Relaxed structures from a DFT study of Ge on Ru's site at the prismatic ⟨a⟩ edge dislocation in Ru (P63/mmc)

They can include metastable forms and reference structures, such as a clean host or a free molecule. Learned potentials proposed many of the starting structures, and made any amorphous part.

The defect in the dipole's cell (GeRu647), relaxed in PBEsol with the first 430 atoms held:
648
Lattice="36.5623 0 0 1.2785 27.9945 0 0 0 8.4954" pbc="T T T"
Ru 24.765 1.202 0.001
Ru 27.54 1.221 0.001
Ru 21.99 1.262 0.001
Ru 30.333 1.317 0.001
Ru 19.19 1.385 0.001
Ru 33.139 1.44 0.001
Ru 16.396 1.511 0.001
Ru 13.59 1.647 0.001
Ru 35.95 1.571 0.001
Ru 10.767 1.772 0.001
Ru 26.142 3.534 0.001
Ru 20.654 3.629 0.001
Ru 23.401 3.554 0.001
Ru 28.887 3.576 0.001
Ru 17.89 3.741 0.001
Ru 31.65 3.666 0.001
Ru 34.426 3.784 0.001
Ru 0.657 3.914 0.001
Ru 15.121 3.865 0.001
Ru 12.313 3.998 0.001
Ru 3.474 4.056 0.001
Ru 9.509 4.143 0.001
Ru 6.395 4.243 0.001
Ru 22.066 5.915 0.001
Ru 24.777 5.869 0.001
Ru 27.488 5.876 0.001
Ru 30.207 5.932 0.001
Ru 19.352 6 0.001
Ru 32.933 6.026 0.001
Ru 16.627 6.112 0.001
Ru 35.669 6.143 0.001
Ru 13.882 6.231 0.001
Ru 1.887 6.271 0.001
Ru 4.671 6.44 0
Ru 8.126 6.424 0.002
Ru 11.076 6.373 0.001
Ru 23.445 8.224 0.001
Ru 26.122 8.202 0.002
Ru 28.802 8.229 0.001
Ru 20.774 8.295 0.001
Ru 31.477 8.304 0.001
Ru 18.115 8.397 0.001
Ru 34.137 8.417 0.001
Ru 15.479 8.521 0.001
Ru 36.764 8.554 0.001
Ru 2.775 8.739 0.001
Ru 12.884 8.674 0.001
Ru 5.314 8.927 0
Ru 10.343 8.872 0.001
Ru 7.816 8.973 0
Ru 24.787 10.545 0.002
Ru 27.44 10.544 0.001
Ru 22.142 10.601 0.001
Ru 30.089 10.6 0.002
Ru 19.509 10.702 0.001
Ru 32.725 10.705 0.001
Ru 16.89 10.828 0.001
Ru 35.343 10.842 0.001
Ru 1.378 11.002 0.001
Ru 14.286 10.968 0.001
Ru 11.699 11.111 0
Ru 23.478 12.915 0.002
Ru 26.106 12.871 0.002
Ru 28.738 12.902 0.002
Ru 20.863 13.015 0.002
Ru 31.356 13.002 0.001
Ru 18.256 13.143 0.001
Ru 33.964 13.14 0.001
Ru 15.657 13.281 0.001
Ru 24.801 15.219 0.002
Ru 27.408 15.195 0.002
Ru 22.201 15.318 0.001
Ru 30.01 15.296 0.002
Ru 32.605 15.429 0.001
Ru 19.609 15.453 0.001
Ru 17.01 15.596 0.001
Ru 26.113 17.502 0.002
Ru 23.556 17.621 0.002
Ru 28.656 17.57 0.002
Ru 31.23 17.734 0.002
Ru 20.979 17.776 0.001
Ru 18.384 17.911 0.001
Ru 24.909 19.923 0.001
Ru 22.401 20.035 0.002
Ru 27.337 19.977 0.003
Ru 29.827 19.96 0.001
Ru 19.825 20.2 0.001
Ru 32.367 20.16 0.001
Ru 17.189 20.329 0.001
Ru 24.338 22.386 0.001
Ru 27.632 22.355 0.001
Ru 30.596 22.431 0.001
Ru 21.509 22.469 0.001
Ru 18.721 22.591 0.001
Ru 26.011 24.479 0.002
Ru 28.972 24.601 0.001
Ru 23.066 24.681 0.001
Ru 20.261 24.809 0.001
Ru 31.834 24.757 0.001
Ru 17.467 24.945 0.001
Ru 24.633 26.893 0.001
Ru 27.444 26.863 0.001
Ru 21.782 27.03 0.001
Ru 30.282 26.962 0.001
Ru 33.114 27.098 0.001
Ru 18.981 27.157 0.001
Ru 16.175 27.292 0.001
Ru 26.152 0.435 2.125
Ru 23.372 0.461 2.125
Ru 28.958 0.516 2.125
Ru 20.559 0.578 2.125
Ru 31.766 0.639 2.125
Ru 17.763 0.703 2.125
Ru 14.957 0.839 2.125
Ru 34.579 0.771 2.125
Ru 12.157 0.965 2.125
Ru 22.014 2.82 2.125
Ru 24.768 2.768 2.125
Ru 27.522 2.782 2.125
Ru 19.245 2.928 2.125
Ru 30.288 2.863 2.125
Ru 16.472 3.05 2.125
Ru 33.07 2.978 2.125
Ru 35.86 3.106 2.125
Ru 2.108 3.243 2.125
Ru 13.678 3.187 2.125
Ru 10.872 3.315 2.124
Ru 4.968 3.399 2.125
Ru 7.934 3.515 2.124
Ru 23.413 5.112 2.125
Ru 26.134 5.093 2.125
Ru 28.861 5.13 2.125
Ru 20.689 5.183 2.125
Ru 31.595 5.213 2.125
Ru 17.957 5.288 2.125
Ru 34.339 5.323 2.125
Ru 0.541 5.446 2.125
Ru 15.217 5.404 2.125
Ru 12.43 5.527 2.125
Ru 3.346 5.568 2.125
Ru 6.318 5.638 2.125
Ru 9.603 5.611 2.124
Ru 24.779 7.427 2.125
Ru 27.469 7.432 2.125
Ru 22.092 7.472 2.125
Ru 30.161 7.484 2.125
Ru 19.414 7.556 2.125
Ru 32.845 7.577 2.125
Ru 16.748 7.666 2.125
Ru 35.508 7.695 2.125
Ru 1.57 7.84 2.125
Ru 14.112 7.795 2.125
Ru 4.108 8.04 2.125
Ru 6.596 8.019 2.122
Ru 11.534 7.96 2.124
Ru 9.025 8.075 2.125
Ru 23.453 9.779 2.125
Ru 26.115 9.755 2.125
Ru 28.778 9.782 2.125
Ru 20.803 9.855 2.125
Ru 31.433 9.858 2.125
Ru 18.169 9.961 2.125
Ru 34.069 9.974 2.125
Ru 15.552 10.085 2.125
Ru 36.681 10.11 2.125
Ru 12.957 10.219 2.124
Ru 2.706 10.267 2.124
Ru 10.38 10.374 2.124
Ru 24.786 12.099 2.125
Ru 27.429 12.095 2.126
Ru 22.152 12.162 2.125
Ru 30.068 12.155 2.125
Ru 19.533 12.269 2.125
Ru 32.691 12.267 2.125
Ru 16.926 12.399 2.125
Ru 35.298 12.409 2.125
Ru 14.328 12.541 2.125
Ru 26.103 14.41 2.126
Ru 28.726 14.444 2.126
Ru 23.483 14.462 2.125
Ru 20.877 14.573 2.125
Ru 31.336 14.554 2.125
Ru 18.28 14.714 2.125
Ru 33.936 14.703 2.125
Ru 15.679 14.852 2.125
Ru 27.396 16.73 2.126
Ru 24.816 16.764 2.125
Ru 29.973 16.85 2.126
Ru 22.238 16.884 2.125
Ru 19.65 17.027 2.125
Ru 32.559 16.998 2.125
Ru 17.046 17.167 2.125
Ru 26.119 19.024 2.126
Ru 23.592 19.123 2.125
Ru 28.622 19.073 2.126
Ru 21.052 19.321 2.125
Ru 31.161 19.262 2.125
Ru 18.457 19.474 2.125
Ru 22.864 21.622 2.125
Ru 25.816 21.575 2.124
Ru 29.276 21.558 2.126
Ru 32.054 21.729 2.125
Ru 20.056 21.765 2.125
Ru 17.312 21.883 2.125
Ru 27.551 23.753 2.124
Ru 24.431 23.853 2.125
Ru 30.466 23.945 2.125
Ru 21.627 23.997 2.125
Ru 18.818 24.131 2.125
Ru 26.044 26.086 2.125
Ru 23.173 26.223 2.125
Ru 28.871 26.155 2.125
Ru 20.35 26.348 2.125
Ru 31.738 26.294 2.125
Ru 17.544 26.485 2.125
Ru 24.765 1.202 4.249
Ru 27.54 1.221 4.249
Ru 21.99 1.262 4.249
Ru 30.333 1.317 4.249
Ru 19.19 1.385 4.249
Ru 33.139 1.44 4.249
Ru 16.396 1.511 4.249
Ru 13.59 1.647 4.249
Ru 35.95 1.571 4.249
Ru 10.767 1.772 4.249
Ru 26.142 3.534 4.249
Ru 20.654 3.629 4.249
Ru 23.401 3.554 4.249
Ru 28.887 3.576 4.249
Ru 17.89 3.741 4.249
Ru 31.65 3.666 4.249
Ru 34.426 3.784 4.249
Ru 0.657 3.914 4.249
Ru 15.121 3.864 4.249
Ru 12.313 3.998 4.249
Ru 3.474 4.056 4.248
Ru 9.509 4.143 4.249
Ru 6.395 4.243 4.249
Ru 22.066 5.915 4.249
Ru 24.777 5.869 4.249
Ru 27.488 5.876 4.249
Ru 30.207 5.932 4.249
Ru 19.352 6 4.249
Ru 32.933 6.026 4.249
Ru 16.627 6.112 4.249
Ru 35.669 6.143 4.249
Ru 13.882 6.231 4.248
Ru 1.887 6.271 4.248
Ru 4.671 6.439 4.248
Ru 8.126 6.424 4.25
Ru 11.076 6.373 4.249
Ru 23.445 8.224 4.249
Ru 26.122 8.202 4.249
Ru 28.802 8.229 4.249
Ru 20.774 8.295 4.249
Ru 31.477 8.304 4.249
Ru 18.115 8.397 4.249
Ru 34.137 8.417 4.249
Ru 15.479 8.521 4.249
Ru 36.764 8.554 4.249
Ru 2.775 8.739 4.248
Ru 12.884 8.674 4.248
Ru 5.314 8.927 4.248
Ru 10.343 8.872 4.249
Ru 7.816 8.973 4.247
Ru 24.787 10.545 4.249
Ru 27.44 10.544 4.249
Ru 22.142 10.601 4.249
Ru 30.089 10.6 4.249
Ru 19.509 10.702 4.249
Ru 32.725 10.705 4.249
Ru 16.89 10.828 4.249
Ru 35.343 10.842 4.249
Ru 1.378 11.002 4.248
Ru 14.286 10.968 4.249
Ru 11.699 11.111 4.248
Ru 23.478 12.915 4.249
Ru 26.106 12.871 4.249
Ru 28.738 12.902 4.249
Ru 20.863 13.015 4.249
Ru 31.356 13.002 4.249
Ru 18.256 13.143 4.249
Ru 33.964 13.14 4.249
Ru 15.657 13.281 4.249
Ru 24.801 15.219 4.25
Ru 27.408 15.195 4.249
Ru 22.201 15.318 4.249
Ru 30.01 15.296 4.249
Ru 32.605 15.429 4.249
Ru 19.609 15.453 4.249
Ru 17.01 15.596 4.249
Ru 26.113 17.502 4.25
Ru 23.556 17.621 4.249
Ru 28.656 17.57 4.25
Ru 31.23 17.734 4.249
Ru 20.979 17.776 4.249
Ru 18.384 17.911 4.249
Ru 24.909 19.923 4.249
Ru 22.401 20.035 4.249
Ru 29.827 19.96 4.249
Ru 19.825 20.2 4.249
Ru 32.367 20.16 4.249
Ru 17.189 20.329 4.249
Ru 24.338 22.386 4.249
Ru 27.632 22.355 4.248
Ru 30.596 22.431 4.249
Ru 21.509 22.469 4.249
Ru 18.721 22.591 4.249
Ru 26.011 24.479 4.25
Ru 28.972 24.601 4.249
Ru 23.066 24.681 4.249
Ru 20.261 24.809 4.249
Ru 31.834 24.757 4.249
Ru 17.467 24.945 4.249
Ru 24.633 26.893 4.249
Ru 27.444 26.863 4.249
Ru 21.782 27.03 4.249
Ru 30.282 26.962 4.249
Ru 33.114 27.098 4.249
Ru 18.981 27.157 4.249
Ru 16.175 27.292 4.249
Ru 27.337 19.977 4.251
Ru 26.152 0.435 6.373
Ru 23.372 0.461 6.373
Ru 28.958 0.516 6.373
Ru 20.559 0.578 6.373
Ru 31.766 0.639 6.373
Ru 17.763 0.703 6.373
Ru 14.957 0.839 6.372
Ru 34.579 0.771 6.373
Ru 12.157 0.965 6.373
Ru 22.014 2.82 6.373
Ru 24.768 2.768 6.373
Ru 27.522 2.782 6.373
Ru 19.245 2.928 6.373
Ru 30.288 2.863 6.373
Ru 16.472 3.05 6.373
Ru 33.07 2.978 6.373
Ru 35.86 3.106 6.372
Ru 2.108 3.243 6.372
Ru 13.678 3.187 6.373
Ru 10.872 3.315 6.372
Ru 4.968 3.399 6.372
Ru 7.934 3.515 6.372
Ru 23.413 5.112 6.373
Ru 26.134 5.093 6.373
Ru 28.861 5.13 6.373
Ru 20.689 5.183 6.373
Ru 31.595 5.213 6.373
Ru 17.957 5.288 6.373
Ru 34.339 5.323 6.372
Ru 0.541 5.446 6.372
Ru 15.217 5.404 6.373
Ru 12.43 5.527 6.373
Ru 3.346 5.568 6.373
Ru 6.318 5.638 6.373
Ru 9.602 5.611 6.372
Ru 24.779 7.427 6.373
Ru 27.469 7.432 6.373
Ru 22.092 7.472 6.373
Ru 30.161 7.484 6.373
Ru 19.414 7.556 6.373
Ru 32.845 7.577 6.372
Ru 16.748 7.666 6.373
Ru 35.508 7.695 6.373
Ru 1.57 7.84 6.373
Ru 14.112 7.795 6.372
Ru 4.108 8.04 6.372
Ru 6.596 8.019 6.37
Ru 11.534 7.96 6.372
Ru 9.025 8.075 6.372
Ru 23.453 9.779 6.373
Ru 26.115 9.755 6.373
Ru 28.778 9.782 6.373
Ru 20.803 9.855 6.373
Ru 31.433 9.858 6.373
Ru 18.169 9.961 6.373
Ru 34.069 9.974 6.373
Ru 15.552 10.085 6.372
Ru 36.681 10.11 6.372
Ru 12.957 10.219 6.372
Ru 2.706 10.267 6.372
Ru 10.38 10.374 6.372
Ru 24.786 12.099 6.373
Ru 27.429 12.095 6.373
Ru 22.152 12.162 6.373
Ru 30.068 12.155 6.373
Ru 19.533 12.269 6.373
Ru 32.691 12.267 6.373
Ru 16.926 12.399 6.372
Ru 35.298 12.409 6.372
Ru 14.328 12.541 6.372
Ru 26.103 14.41 6.373
Ru 28.726 14.444 6.373
Ru 23.483 14.462 6.373
Ru 20.877 14.573 6.373
Ru 31.336 14.554 6.373
Ru 18.28 14.714 6.372
Ru 33.936 14.703 6.373
Ru 15.679 14.852 6.372
Ru 27.396 16.73 6.373
Ru 24.816 16.764 6.373
Ru 29.973 16.85 6.373
Ru 22.238 16.884 6.373
Ru 19.65 17.027 6.373
Ru 32.559 16.998 6.373
Ru 17.046 17.167 6.372
Ru 26.119 19.024 6.374
Ru 23.592 19.123 6.373
Ru 28.622 19.073 6.373
Ru 21.052 19.321 6.373
Ru 31.161 19.262 6.373
Ru 18.457 19.474 6.373
Ru 22.864 21.622 6.372
Ru 25.816 21.575 6.371
Ru 29.276 21.558 6.373
Ru 32.054 21.729 6.372
Ru 20.056 21.765 6.373
Ru 17.312 21.883 6.372
Ru 27.551 23.753 6.372
Ru 24.431 23.853 6.372
Ru 30.466 23.945 6.373
Ru 21.627 23.997 6.372
Ru 18.818 24.131 6.372
Ru 26.044 26.086 6.373
Ru 23.173 26.223 6.373
Ru 28.871 26.155 6.373
Ru 20.35 26.348 6.372
Ru 31.738 26.294 6.373
Ru 17.544 26.485 6.372
Ru 2.202 1.706 0.001
Ru 5.069 1.844 0.001
Ru 7.898 1.909 0.001
Ru 3.964 11.149 0
Ru 9.12 11.231 0.001
Ru 6.54 11.267 0
Ru 36.562 13.296 0.001
Ru 2.599 13.444 0.001
Ru 13.059 13.422 0.001
Ru 10.454 13.533 0.001
Ru 5.21 13.551 0.001
Ru 7.834 13.585 0.001
Ru 35.2 15.59 0.001
Ru 1.245 15.73 0.001
Ru 14.403 15.725 0.001
Ru 3.866 15.84 0.002
Ru 11.785 15.832 0.001
Ru 6.507 15.902 0.001
Ru 9.152 15.894 0.001
Ru 33.816 17.889 0.001
Ru 15.768 18.034 0.001
Ru 36.429 18.025 0.002
Ru 2.502 18.138 0.002
Ru 13.134 18.14 0.001
Ru 5.156 18.206 0.002
Ru 7.824 18.232 0.003
Ru 10.485 18.215 0.002
Ru 34.99 20.303 0.002
Ru 1.088 20.421 0.002
Ru 14.524 20.438 0.001
Ru 3.767 20.514 0.002
Ru 11.848 20.523 0.002
Ru 6.467 20.565 0.003
Ru 9.167 20.57 0.002
Ru 33.399 22.553 0.002
Ru 15.982 22.707 0.001
Ru 36.159 22.677 0.002
Ru 2.345 22.784 0.003
Ru 13.252 22.813 0.002
Ru 5.068 22.874 0.003
Ru 7.812 22.911 0.003
Ru 10.524 22.882 0.002
Ru 34.641 24.894 0.002
Ru 37.429 25.022 0.002
Ru 3.648 25.138 0.003
Ru 14.695 25.067 0.002
Ru 6.416 25.216 0.003
Ru 9.173 25.231 0.003
Ru 11.927 25.176 0.002
Ru 35.923 27.229 0.002
Ru 2.173 27.361 0.002
Ru 13.38 27.417 0.002
Ru 4.981 27.483 0.002
Ru 10.568 27.535 0.002
Ru 7.787 27.562 0.002
Ru 0.827 0.901 2.126
Ru 3.659 1.038 2.125
Ru 6.497 1.135 2.125
Ru 9.307 1.101 2.126
Ru 5.28 10.429 2.124
Ru 7.823 10.495 2.124
Ru 1.331 12.571 2.125
Ru 3.926 12.703 2.125
Ru 11.735 12.678 2.125
Ru 6.529 12.801 2.125
Ru 9.135 12.777 2.124
Ru 36.533 14.858 2.125
Ru 2.579 14.994 2.127
Ru 13.073 14.979 2.124
Ru 5.197 15.093 2.123
Ru 7.83 15.123 2.123
Ru 10.457 15.079 2.126
Ru 35.155 17.156 2.125
Ru 1.209 17.292 2.126
Ru 14.428 17.292 2.124
Ru 3.845 17.394 2.124
Ru 6.496 17.45 2.119
Ru 9.15 17.446 2.123
Ru 11.796 17.393 2.126
Ru 33.735 19.445 2.126
Ru 15.822 19.598 2.125
Ru 36.361 19.582 2.128
Ru 2.456 19.693 2.124
Ru 13.164 19.7 2.127
Ru 5.132 19.766 2.102
Ru 7.817 19.792 2.1
Ru 10.496 19.771 2.124
Ru 34.832 21.855 2.126
Ru 1.003 21.973 2.124
Ru 14.586 21.994 2.125
Ru 3.728 22.065 2.119
Ru 6.449 22.125 2.101
Ru 9.162 22.126 2.118
Ru 11.874 22.081 2.124
Ru 33.284 24.086 2.126
Ru 36.074 24.215 2.126
Ru 2.287 24.333 2.124
Ru 16.049 24.254 2.125
Ru 5.047 24.424 2.124
Ru 10.539 24.443 2.124
Ru 13.286 24.366 2.126
Ru 7.8 24.466 2.124
Ru 34.552 26.429 2.125
Ru 14.749 26.61 2.125
Ru 37.363 26.558 2.126
Ru 3.604 26.682 2.128
Ru 11.949 26.733 2.126
Ru 6.399 26.777 2.127
Ru 9.175 26.794 2.128
Ru 2.204 1.705 4.249
Ru 5.069 1.843 4.249
Ru 7.896 1.908 4.249
Ru 3.964 11.15 4.248
Ru 9.12 11.232 4.248
Ru 6.541 11.268 4.248
Ru 36.563 13.298 4.249
Ru 2.6 13.444 4.249
Ru 13.059 13.423 4.248
Ru 10.453 13.533 4.249
Ru 5.208 13.551 4.248
Ru 7.836 13.585 4.248
Ru 35.201 15.59 4.249
Ru 1.244 15.729 4.249
Ru 14.403 15.726 4.249
Ru 11.785 15.831 4.249
Ru 3.875 15.859 4.25
Ru 6.507 15.899 4.249
Ru 9.144 15.912 4.249
Ru 33.818 17.889 4.249
Ru 15.767 18.034 4.249
Ru 36.428 18.023 4.249
Ru 2.503 18.14 4.25
Ru 13.135 18.138 4.249
Ru 5.155 18.188 4.25
Ru 7.824 18.215 4.249
Ru 10.483 18.217 4.249
Ru 34.991 20.304 4.25
Ru 1.107 20.421 4.25
Ru 14.524 20.439 4.249
Ru 11.828 20.523 4.25
Ru 33.401 22.553 4.249
Ru 15.98 22.707 4.249
Ru 36.158 22.676 4.25
Ru 13.253 22.811 4.249
Ru 34.643 24.894 4.249
Ru 37.427 25.022 4.25
Ru 14.693 25.067 4.249
Ru 11.927 25.177 4.25
Ru 35.925 27.228 4.249
Ru 2.173 27.359 4.25
Ru 13.379 27.417 4.249
Ru 4.982 27.485 4.25
Ru 10.569 27.533 4.249
Ru 7.786 27.564 4.25
Ru 3.751 20.521 4.251
Ge 6.469 20.576 4.25
Ru 9.182 20.578 4.25
Ru 2.344 22.787 4.25
Ru 5.051 22.881 4.251
Ru 7.83 22.92 4.251
Ru 10.524 22.884 4.25
Ru 3.662 25.125 4.25
Ru 6.416 25.211 4.251
Ru 9.16 25.216 4.25
Ru 0.827 0.901 6.373
Ru 3.659 1.038 6.373
Ru 6.497 1.135 6.374
Ru 9.307 1.101 6.373
Ru 5.28 10.429 6.372
Ru 7.823 10.494 6.372
Ru 1.331 12.57 6.372
Ru 3.926 12.703 6.372
Ru 11.735 12.678 6.372
Ru 6.529 12.801 6.372
Ru 9.136 12.776 6.372
Ru 36.533 14.858 6.373
Ru 2.58 14.994 6.371
Ru 13.074 14.979 6.373
Ru 5.198 15.093 6.375
Ru 7.83 15.123 6.375
Ru 10.457 15.079 6.371
Ru 35.155 17.156 6.374
Ru 1.21 17.292 6.373
Ru 14.428 17.292 6.373
Ru 3.845 17.394 6.376
Ru 6.496 17.45 6.38
Ru 9.15 17.447 6.375
Ru 11.796 17.393 6.372
Ru 33.735 19.445 6.373
Ru 15.822 19.598 6.373
Ru 36.361 19.582 6.372
Ru 2.456 19.693 6.376
Ru 13.164 19.7 6.371
Ru 5.133 19.765 6.399
Ru 7.817 19.791 6.399
Ru 10.496 19.771 6.376
Ru 34.832 21.855 6.373
Ru 1.004 21.973 6.376
Ru 14.586 21.994 6.373
Ru 3.728 22.064 6.383
Ru 6.45 22.124 6.401
Ru 9.162 22.126 6.383
Ru 11.874 22.081 6.375
Ru 33.284 24.086 6.373
Ru 36.074 24.215 6.374
Ru 2.287 24.333 6.376
Ru 16.049 24.254 6.373
Ru 5.047 24.423 6.376
Ru 10.539 24.443 6.376
Ru 13.286 24.366 6.373
Ru 7.8 24.465 6.377
Ru 34.553 26.429 6.373
Ru 14.749 26.61 6.373
Ru 37.363 26.558 6.373
Ru 3.604 26.682 6.372
Ru 11.949 26.733 6.373
Ru 6.399 26.777 6.373
Ru 9.175 26.794 6.372

The defect in the perfect supercell (GeRu255), relaxed in PBEsol with the first 38 atoms held:
256
Lattice="21.528 0 0 10.764 18.6438 0 0 0 8.4954" pbc="T T T"
Ru 10.762 1.553 0
Ru 10.762 6.214 0
Ru 9.417 8.544 0
Ru 12.108 8.544 0
Ru 16.144 10.874 0
Ru 26.908 10.874 0
Ru 20.181 13.205 0
Ru 22.872 13.205 0
Ru 21.526 15.535 0
Ru 10.766 3.108 2.124
Ru 10.766 7.769 2.124
Ru 6.729 10.1 2.124
Ru 14.802 10.1 2.124
Ru 18.839 12.43 2.124
Ru 21.53 12.43 2.124
Ru 24.221 12.43 2.124
Ru 20.184 14.761 2.124
Ru 22.875 14.761 2.124
Ru 21.53 17.091 2.124
Ru 10.762 1.553 4.248
Ru 10.762 6.214 4.248
Ru 9.417 8.544 4.248
Ru 12.108 8.544 4.248
Ru 16.144 10.874 4.248
Ru 26.908 10.874 4.248
Ru 20.181 13.205 4.248
Ru 22.872 13.205 4.248
Ru 21.526 15.535 4.248
Ru 10.766 3.108 6.372
Ru 10.766 7.769 6.372
Ru 6.729 10.1 6.372
Ru 14.802 10.1 6.372
Ru 18.839 12.43 6.372
Ru 21.53 12.43 6.372
Ru 24.221 12.43 6.372
Ru 20.184 14.761 6.372
Ru 22.875 14.761 6.372
Ru 21.53 17.091 6.372
Ru 2.714 1.563 0.003
Ru 5.362 1.552 0.001
Ru 8.072 1.553 0.001
Ru 13.45 1.553 0.001
Ru 16.161 1.551 0.003
Ru 18.807 1.562 0.002
Ge 21.527 1.553 0.003
Ru 4.035 3.884 0.001
Ru 6.728 3.882 0.001
Ru 9.415 3.883 0
Ru 12.108 3.883 0.001
Ru 14.795 3.882 0.001
Ru 17.487 3.883 0.003
Ru 20.158 3.9 0.003
Ru 22.892 3.901 0.003
Ru 5.381 6.217 0.001
Ru 8.071 6.213 0.001
Ru 13.454 6.213 0.001
Ru 16.143 6.216 0.002
Ru 18.844 6.199 0.002
Ru 21.526 6.213 0.003
Ru 24.207 6.2 0.001
Ru 6.725 8.543 0
Ru 14.799 8.543 0.001
Ru 17.488 8.546 0.001
Ru 20.18 8.546 0.002
Ru 22.871 8.546 0.001
Ru 25.564 8.545 0.001
Ru 8.071 10.875 0.001
Ru 10.762 10.875 0.001
Ru 13.452 10.876 0.001
Ru 18.836 10.873 0.001
Ru 21.526 10.873 0.001
Ru 24.216 10.873 0.001
Ru 9.415 13.203 0.001
Ru 12.11 13.204 0.002
Ru 14.8 13.203 0.001
Ru 17.489 13.206 0.001
Ru 25.563 13.206 0
Ru 28.253 13.202 0.001
Ru 10.761 15.534 0.002
Ru 16.145 15.535 0.001
Ru 18.834 15.536 0.001
Ru 24.217 15.536 0.001
Ru 26.906 15.534 0.002
Ru 13.445 15.552 0.002
Ru 29.606 15.551 0.002
Ru 12.111 17.839 0.002
Ru 30.939 17.837 0.002
Ru 14.798 17.867 0.003
Ru 17.491 17.865 0.001
Ru 20.178 17.865 0.001
Ru 22.873 17.866 0.001
Ru 25.56 17.864 0.002
Ru 28.252 17.865 0.001
Ru 4.043 0.778 2.128
Ru 6.731 0.78 2.123
Ru 9.419 0.778 2.124
Ru 12.112 0.778 2.125
Ru 14.8 0.779 2.124
Ru 17.489 0.778 2.129
Ru 2.695 3.111 2.133
Ru 5.385 3.11 2.127
Ru 8.075 3.108 2.125
Ru 13.457 3.108 2.126
Ru 16.146 3.109 2.128
Ru 18.837 3.109 2.136
Ru 4.04 5.44 2.128
Ru 6.73 5.439 2.124
Ru 9.421 5.439 2.124
Ru 12.111 5.439 2.124
Ru 14.802 5.439 2.125
Ru 17.492 5.44 2.128
Ru 20.181 5.441 2.129
Ru 22.878 5.443 2.128
Ru 5.384 7.77 2.125
Ru 8.075 7.769 2.124
Ru 13.457 7.769 2.124
Ru 16.148 7.77 2.125
Ru 18.836 7.77 2.123
Ru 21.53 7.772 2.125
Ru 24.223 7.77 2.124
Ru 9.421 10.099 2.124
Ru 12.111 10.1 2.124
Ru 17.493 10.098 2.124
Ru 20.184 10.101 2.125
Ru 22.875 10.1 2.126
Ru 25.566 10.099 2.124
Ru 8.075 12.43 2.125
Ru 10.766 12.43 2.125
Ru 13.457 12.43 2.125
Ru 16.146 12.431 2.124
Ru 26.912 12.431 2.125
Ru 9.42 14.759 2.128
Ru 12.111 14.759 2.128
Ru 14.801 14.759 2.123
Ru 17.494 14.76 2.125
Ru 25.565 14.76 2.126
Ru 28.257 14.758 2.124
Ru 10.766 17.09 2.135
Ru 13.457 17.088 2.129
Ru 16.149 17.091 2.124
Ru 18.839 17.091 2.126
Ru 24.219 17.091 2.126
Ru 26.91 17.09 2.125
Ru 29.601 17.087 2.128
Ru 1.351 0.776 2.152
Ru 20.18 0.776 2.151
Ru 21.529 3.114 2.152
Ru 2.699 1.556 4.25
Ru 5.383 1.553 4.249
Ru 8.073 1.552 4.248
Ru 13.45 1.552 4.249
Ru 16.141 1.552 4.25
Ru 18.825 1.553 4.249
Ru 4.034 3.883 4.25
Ru 6.727 3.884 4.249
Ru 9.417 3.883 4.248
Ru 12.107 3.883 4.248
Ru 14.796 3.884 4.249
Ru 5.382 6.215 4.249
Ru 8.072 6.214 4.248
Ru 13.452 6.214 4.249
Ru 16.142 6.215 4.249
Ru 21.526 6.216 4.25
Ru 24.219 6.216 4.249
Ru 6.726 8.544 4.248
Ru 14.798 8.544 4.248
Ru 17.489 8.546 4.249
Ru 20.181 8.545 4.249
Ru 22.872 8.545 4.249
Ru 25.564 8.546 4.248
Ru 8.071 10.874 4.248
Ru 10.762 10.874 4.248
Ru 13.453 10.874 4.248
Ru 18.835 10.875 4.248
Ru 21.526 10.875 4.248
Ru 24.217 10.874 4.248
Ru 9.416 13.203 4.249
Ru 12.108 13.203 4.249
Ru 14.8 13.203 4.249
Ru 17.49 13.205 4.248
Ru 25.562 13.204 4.248
Ru 28.252 13.203 4.249
Ru 10.762 15.536 4.25
Ru 13.455 15.533 4.25
Ru 16.145 15.535 4.249
Ru 18.835 15.535 4.248
Ru 24.217 15.535 4.248
Ru 26.907 15.534 4.249
Ru 29.597 15.533 4.25
Ru 14.801 17.865 4.25
Ru 17.49 17.866 4.249
Ru 20.181 17.866 4.248
Ru 22.871 17.866 4.248
Ru 25.561 17.866 4.249
Ru 28.25 17.864 4.25
Ru 30.94 17.858 4.25
Ru 21.526 1.554 4.251
Ru 17.489 3.882 4.25
Ru 20.175 3.891 4.252
Ru 22.879 3.891 4.25
Ru 18.834 6.217 4.25
Ru 12.111 17.858 4.252
Ru 1.351 0.776 6.348
Ru 21.529 3.114 6.348
Ru 4.043 0.779 6.37
Ru 6.731 0.78 6.375
Ru 9.419 0.778 6.372
Ru 12.112 0.778 6.373
Ru 14.8 0.779 6.375
Ru 17.489 0.778 6.372
Ru 20.18 0.776 6.352
Ru 2.694 3.11 6.366
Ru 5.386 3.11 6.371
Ru 8.075 3.108 6.372
Ru 13.456 3.108 6.373
Ru 16.146 3.109 6.371
Ru 18.836 3.109 6.366
Ru 4.04 5.441 6.371
Ru 6.731 5.44 6.373
Ru 9.421 5.439 6.372
Ru 12.111 5.439 6.372
Ru 14.802 5.439 6.373
Ru 17.491 5.439 6.371
Ru 20.182 5.442 6.372
Ru 22.878 5.444 6.37
Ru 5.384 7.769 6.372
Ru 8.075 7.769 6.372
Ru 13.457 7.769 6.372
Ru 16.148 7.769 6.373
Ru 18.836 7.77 6.375
Ru 21.529 7.771 6.374
Ru 24.223 7.77 6.375
Ru 9.421 10.1 6.372
Ru 12.111 10.1 6.372
Ru 17.493 10.098 6.372
Ru 20.184 10.101 6.372
Ru 22.875 10.101 6.372
Ru 25.566 10.099 6.372
Ru 8.075 12.43 6.373
Ru 10.766 12.431 6.373
Ru 13.457 12.43 6.373
Ru 16.147 12.431 6.372
Ru 26.913 12.431 6.373
Ru 9.42 14.759 6.371
Ru 12.111 14.759 6.371
Ru 14.802 14.759 6.375
Ru 17.494 14.76 6.372
Ru 25.566 14.76 6.372
Ru 28.257 14.759 6.375
Ru 10.765 17.089 6.365
Ru 13.458 17.089 6.372
Ru 16.149 17.09 6.374
Ru 18.84 17.091 6.372
Ru 24.22 17.091 6.372
Ru 26.909 17.089 6.374
Ru 29.601 17.088 6.371
